Relaxed surfaces of V4Mg2B9 (Cmcm)

Miller indices refer to the conventional cell with roughly a = 9.5 Å, b = 18.6 Å, c = 3.0 Å. A slab's termination, or an adsorbate's site, needn't be the most stable one. Unless it was free, the lattice is the bulk crystal's, which may come from another functional.

A (310) slab (72 B, 16 Mg and 32 V atoms), relaxed in r2SCAN with the first 44 atoms held:
120
Lattice="2.9841 0 0 0 28.081 0 0 0 28.1678" pbc="T T F"
B 2.238 17.286 11.506
V 2.238 5.644 11.865
V 2.238 15.002 11.854
V 2.238 24.381 11.856
Mg 0.746 3.219 12.309
Mg 0.746 12.57 12.253
V 0.746 21.977 12.274
Mg 2.238 9.976 12.704
V 2.238 19.299 12.739
Mg 2.238 0.625 12.759
V 0.746 7.551 13.148
V 0.746 16.895 13.156
V 0.746 26.273 13.159
B 0.746 14.663 13.544
B 0.746 23.99 13.506
B 0.746 5.284 13.59
B 2.238 23.043 13.635
B 2.238 13.716 13.708
B 2.238 4.348 13.788
B 2.238 21.315 13.863
B 2.238 11.969 14.011
B 0.746 20.458 14.011
B 2.238 2.645 14.156
B 0.746 11.134 14.156
B 0.746 1.788 14.305
B 0.746 18.754 14.379
B 0.746 0.06 14.533
B 0.746 9.387 14.46
B 2.238 8.44 14.624
B 2.238 17.819 14.578
B 2.238 27.194 14.662
V 2.238 6.208 15.012
V 2.238 15.552 15.02
V 2.238 24.911 15.009
V 0.746 3.804 15.429
Mg 0.746 22.478 15.408
Mg 0.746 13.127 15.464
V 2.238 1.126 15.894
Mg 2.238 10.533 15.914
Mg 2.238 19.884 15.859
V 0.746 8.1 16.314
V 0.746 17.459 16.303
V 0.746 26.803 16.311
B 0.746 5.817 16.661
B 2.238 12.628 7.493
B 0.746 13.476 7.534
B 2.238 10.901 7.743
B 0.746 10.031 7.917
B 0.746 15.816 8.012
B 0.746 8.326 8.286
B 2.238 16.464 8.399
B 2.238 7.494 8.567
Mg 0.746 2.786 8.84
V 2.238 14.401 8.756
V 2.238 5.307 8.913
Mg 0.746 21.519 8.919
V 2.238 24.079 9.029
V 0.746 11.982 9.112
Mg 2.238 27.967 9.33
V 2.238 9.436 9.54
Mg 2.238 18.755 9.455
V 0.746 6.997 10.065
V 0.746 16.364 10.121
V 0.746 25.625 10.17
B 0.746 4.753 10.426
B 0.746 14.052 10.419
B 2.238 3.815 10.484
B 2.238 13.107 10.497
B 0.746 23.425 10.497
B 2.238 22.518 10.615
B 2.238 2.045 10.682
B 2.238 11.394 10.711
B 0.746 1.214 10.839
B 0.746 10.549 10.859
B 2.238 20.814 10.922
B 0.746 19.959 11.046
B 0.746 8.86 11.228
B 0.746 27.578 11.239
B 0.746 18.235 11.332
B 2.238 7.942 11.464
B 2.238 26.636 11.484
B 0.746 15.159 16.699
B 0.746 24.548 16.681
B 2.238 4.86 16.802
B 2.238 14.238 16.935
B 2.238 23.611 16.932
B 2.238 3.135 17.088
B 0.746 2.288 17.255
B 2.238 12.55 17.304
B 2.238 21.893 17.329
B 0.746 11.698 17.466
B 0.746 21.061 17.484
B 0.746 0.593 17.561
B 0.746 9.973 17.713
B 2.238 18.355 17.74
B 0.746 19.291 17.68
B 2.238 27.777 17.678
B 2.238 9.02 17.809
V 2.238 25.577 17.987
V 2.238 6.725 18.131
V 2.238 16.111 18.09
Mg 0.746 4.253 18.617
V 0.746 13.684 18.615
Mg 0.746 23.232 18.832
V 2.238 11.157 19.066
V 0.746 27.117 19.154
Mg 2.238 1.677 19.321
V 0.746 17.797 19.254
Mg 2.238 20.319 19.324
V 0.746 8.665 19.449
B 0.746 6.305 19.62
B 0.746 15.625 19.592
B 2.238 14.799 19.88
B 2.238 5.573 20.037
B 2.238 13.11 20.254
B 0.746 12.238 20.413
B 2.238 9.66 20.575
B 0.746 10.51 20.609
B 2.238 3.918 20.747
B 0.746 3.589 20.966

A (061) slab (90 B, 20 Mg and 40 V atoms), relaxed in r2SCAN:
150
Lattice="9.6068 0 0 4.8034 12.8529 0 0 0 26.2565" pbc="T T F"
B 9.607 0.737 7.575
B 3.219 0.722 7.683
B 6.388 0.722 7.683
B 4.803 11.988 7.741
B 8.092 11.939 7.794
B 11.122 11.939 7.794
Mg 6.512 10.167 7.86
Mg 12.702 10.167 7.86
V 9.607 10.399 8.326
B 4.803 8.508 8.587
B 8.649 8.517 8.586
B 10.564 8.517 8.586
V 1.572 0.08 8.836
V 8.035 0.08 8.836
V 4.803 0.141 8.874
V 3.176 2.259 9.042
V 6.43 2.259 9.042
V 9.607 2.251 8.984
B 8.668 6.893 9.012
B 10.546 6.893 9.012
B 4.803 7.02 9.059
Mg 3.078 5.184 9.267
Mg 6.529 5.184 9.267
B 4.803 11.461 9.422
B 8.015 11.47 9.488
B 11.199 11.47 9.488
V 9.607 5.119 9.693
B 4.803 9.746 9.746
B 8.12 9.766 9.823
B 11.094 9.766 9.823
B 4.803 3.475 9.905
B 1.503 3.471 9.972
B 8.104 3.471 9.972
Mg 3.054 8.08 10.132
Mg 6.553 8.08 10.132
B 1.556 1.767 10.446
B 4.803 1.759 10.431
B 8.051 1.767 10.446
B 4.803 6.358 10.604
V 9.607 8.241 10.55
B 8.201 6.421 10.725
B 11.013 6.421 10.725
V 6.395 10.878 10.903
V 12.818 10.878 10.903
V 9.607 10.976 11.014
V 3.203 0.293 11.111
V 6.404 0.293 11.111
V 9.607 0.252 11.063
B 4.803 4.741 11.12
B 8.145 4.744 11.202
B 11.069 4.744 11.202
B 4.803 9.359 11.512
B 8.027 9.411 11.579
B 11.186 9.411 11.579
V 9.607 3.037 11.677
Mg 3.174 3.09 11.676
Mg 6.433 3.09 11.676
B 4.803 7.669 11.885
B 8.058 7.666 11.961
B 11.156 7.666 11.961
B 1.534 1.411 12.186
B 4.803 1.403 12.203
B 8.072 1.411 12.186
Mg 3.176 5.999 12.365
Mg 6.431 5.999 12.365
V 9.607 6.035 12.487
B 6.38 12.541 12.579
B 12.833 12.541 12.579
B 9.607 12.557 12.642
B 4.803 4.314 12.847
B 8.126 4.328 12.882
B 11.087 4.328 12.882
V 6.399 8.804 13.043
V 12.815 8.804 13.043
V 4.803 10.994 13.099
V 9.607 8.858 13.158
V 8.011 11.048 13.214
V 11.202 11.048 13.214
B 1.481 2.671 13.375
B 4.803 2.685 13.41
B 8.126 2.671 13.375
B 4.803 7.296 13.615
B 8.03 7.311 13.677
B 11.184 7.311 13.677
V 9.607 0.964 13.77
Mg 3.176 1 13.892
Mg 6.431 1 13.892
B 4.803 5.596 14.054
B 8.072 5.588 14.07
B 11.141 5.588 14.07
B 6.352 12.186 14.296
B 12.861 12.186 14.296
B 9.607 12.183 14.371
Mg 3.174 3.909 14.58
Mg 6.433 3.909 14.58
V 9.607 3.962 14.58
B 6.383 10.441 14.677
B 12.831 10.441 14.677
B 9.607 10.493 14.745
B 1.462 2.255 15.054
B 4.803 2.259 15.137
B 8.145 2.255 15.054
V 3.203 6.706 15.146
V 6.404 6.706 15.146
V 9.607 6.748 15.193
V 4.803 8.876 15.242
V 8.015 8.974 15.353
V 11.199 8.974 15.353
B 1.406 0.578 15.531
B 8.201 0.578 15.531
B 4.803 0.641 15.653
V 4.803 11.611 15.706
B 4.803 5.24 15.826
B 8.051 5.232 15.811
B 11.163 5.232 15.811
Mg 7.858 11.772 16.125
Mg 11.356 11.772 16.125
B 1.503 3.528 16.284
B 8.104 3.528 16.284
B 4.803 3.524 16.351
B 6.29 10.086 16.433
B 12.923 10.086 16.433
B 9.607 10.106 16.511
V 9.607 1.881 16.564
B 3.211 8.382 16.768
B 6.395 8.382 16.768
B 9.607 8.391 16.835
Mg 3.078 1.815 16.989
Mg 6.529 1.815 16.989
B 0.939 0.106 17.245
B 8.668 0.106 17.245
V 3.176 4.74 17.215
V 6.43 4.74 17.215
B 9.607 12.832 17.198
V 9.607 4.748 17.273
V 4.803 6.858 17.382
V 8.035 6.919 17.421
V 11.179 6.919 17.421
B 5.761 11.335 17.67
B 9.607 11.344 17.669
B 13.453 11.335 17.67
V 4.803 9.453 17.93
Mg 7.899 9.685 18.397
Mg 11.315 9.685 18.397
B 3.288 7.913 18.462
B 6.319 7.913 18.462
B 9.607 7.864 18.515
B 3.219 6.277 18.574
B 6.388 6.277 18.574
B 9.607 6.262 18.682
